Relaxed point defects in Cd2Sb2O7 (Imma)

Each is one defect in a periodic cell, named by the atoms that it adds and removes. Nearby atoms may have rearranged, and its site needn't be the most stable one. Unless it was free, the lattice is the bulk crystal's, which may come from another functional.

One O vacancy (Cd16O55Sb16), relaxed in r2SCAN:
87
Lattice="7.2436 0 -7.3884 7.2436 0 7.3884 -21.7309 -10.2279 0" pbc="T T T"
Cd -14.487 -10.198 -7.283
O -12.387 -9.198 -6.73
Sb -9.045 -7.676 -5.573
O 0 -4.122 -5.554
Cd 1.804 -2.591 -5.59
O 3.643 -1.09 -5.504
O 7.244 -0.931 -5.292
O -10.846 -7.585 -4.869
O -8.735 -6.161 -4.385
O -5.752 -6.161 -4.385
O -12.967 -8.92 -4.022
O -8.731 -8.864 -4.039
Cd -3.584 -5.174 -3.85
Sb 0 -4.975 -3.711
Sb -14.487 -10.125 -3.59
Cd 3.617 -0.069 -3.595
O -1.657 -3.644 -3.541
O 1.657 -3.644 -3.541
O 1.496 -0.984 -3.005
O 5.786 -1.022 -2.962
O 8.701 -1.022 -2.962
O 3.664 -2.354 -2.526
O -7.244 -6.01 -2.107
Cd -9.014 -7.661 -1.872
Cd -5.474 -7.661 -1.872
O -10.853 -6.254 -1.911
O -3.635 -6.254 -1.911
Sb -1.832 -2.551 -1.92
Sb 1.832 -2.551 -1.92
O -14.487 -9.06 -1.82
O -7.244 -9.13 -1.819
Cd -12.502 -7.887 -1.793
Sb 5.451 -2.563 -1.831
O -18.176 -9.388 -1.607
O -10.799 -9.388 -1.607
O 0 -2.72 -1.267
O 7.244 -2.7 -1.089
O -2.094 -4.151 -0.827
O 2.094 -4.151 -0.827
O -5.093 -4.093 -0.687
O 5.093 -4.093 -0.687
O -2.113 -1.429 -0.306
O 2.113 -1.429 -0.306
O 5.121 -1.376 -0.279
O 9.367 -1.376 -0.279
Sb -10.894 -5.244 -0.16
Sb -3.593 -5.244 -0.16
Cd 0 -5.027 -0.227
Cd -7.244 -5.126 -0.092
Cd -14.487 -10.189 0.107
Sb 3.587 -0.143 0.126
Sb 10.9 -0.143 0.126
O -12.434 -6.478 0.248
O -2.053 -6.478 0.248
O -9.404 -6.481 0.319
O -5.083 -6.481 0.319
O -16.652 -9.163 0.596
O -12.323 -9.163 0.596
O -9.344 -9.198 0.659
O -14.487 -7.85 1.117
O -7.244 -7.738 1.145
O -3.537 -4.233 1.536
O 3.537 -4.233 1.536
Sb -12.686 -7.676 1.815
O 0 -4.058 1.769
Cd -1.799 -2.578 1.847
Cd 1.799 -2.578 1.847
Cd 5.439 -2.591 1.799
Sb -9.058 -7.673 1.856
Sb -5.43 -7.673 1.856
O 3.601 -1.09 1.885
O 7.244 -0.909 2.085
O -10.885 -7.585 2.519
O -8.75 -6.238 3.127
O -5.737 -6.238 3.127
O -13 -8.864 3.35
O -8.764 -8.92 3.367
Cd -3.659 -5.174 3.538
Sb 0 -5.008 3.553
Sb -14.487 -10.111 3.789
Cd 3.627 -0.069 3.793
O -1.482 -3.739 3.996
O 1.482 -3.739 3.996
O 5.748 -0.984 4.384
O 3.58 -2.354 4.863
Cd -9.229 -7.887 5.595
Sb 1.793 -2.563 5.558
